Relaxed crystal structures

CaRu2B2 (I4/mmm), relaxed in r2SCAN:
{"group": "I4/mmm", "cell": {"a": 3.98, "c": 9.786}, "sites": [["Ca", "2a", 0, 0, 0], ["Ru", "4d", 0, 0.5, 0.25], ["B", "4e", 0, 0, 0.3126]]}

CaRu2B2C (I4/mmm), relaxed in r2SCAN:
{"group": "I4/mmm", "cell": {"a": 3.693, "c": 11.072}, "sites": [["Ca", "2a", 0, 0, 0], ["Ru", "4d", 0, 0.5, 0.25], ["B", "4e", 0, 0, 0.3678], ["C", "2b", 0, 0, 0.5]]}

CaRh2B2 (I4/mmm), relaxed in r2SCAN:
{"group": "I4/mmm", "cell": {"a": 3.859, "c": 9.822}, "sites": [["Ca", "2a", 0, 0, 0], ["Rh", "4d", 0, 0.5, 0.25], ["B", "4e", 0, 0, 0.3348]]}

CaRh2B2C (I4/mmm), relaxed in r2SCAN:
{"group": "I4/mmm", "cell": {"a": 3.799, "c": 10.281}, "sites": [["Ca", "2a", 0, 0, 0], ["Rh", "4d", 0, 0.5, 0.25], ["B", "4e", 0, 0, 0.3565], ["C", "2b", 0, 0, 0.5]]}

CaRu2B2O (I4/mmm), relaxed in r2SCAN:
{"group": "I4/mmm", "cell": {"a": 3.7, "c": 10.647}, "sites": [["Ca", "2a", 0, 0, 0], ["Ru", "4d", 0, 0.5, 0.25], ["B", "4e", 0, 0, 0.3592], ["O", "2b", 0, 0, 0.5]]}

CaRh2B2O (I4/mmm), relaxed in r2SCAN:
{"group": "I4/mmm", "cell": {"a": 3.825, "c": 9.898}, "sites": [["Ca", "2a", 0, 0, 0], ["Rh", "4d", 0, 0.5, 0.25], ["B", "4e", 0, 0, 0.3495], ["O", "2b", 0, 0, 0.5]]}

CaRu2B2 (I4/mmm), relaxed in PBEsol:
{"group": "I4/mmm", "cell": {"a": 3.958, "c": 9.683}, "sites": [["Ca", "2a", 0, 0, 0], ["Ru", "4d", 0, 0.5, 0.25], ["B", "4e", 0, 0, 0.315]]}
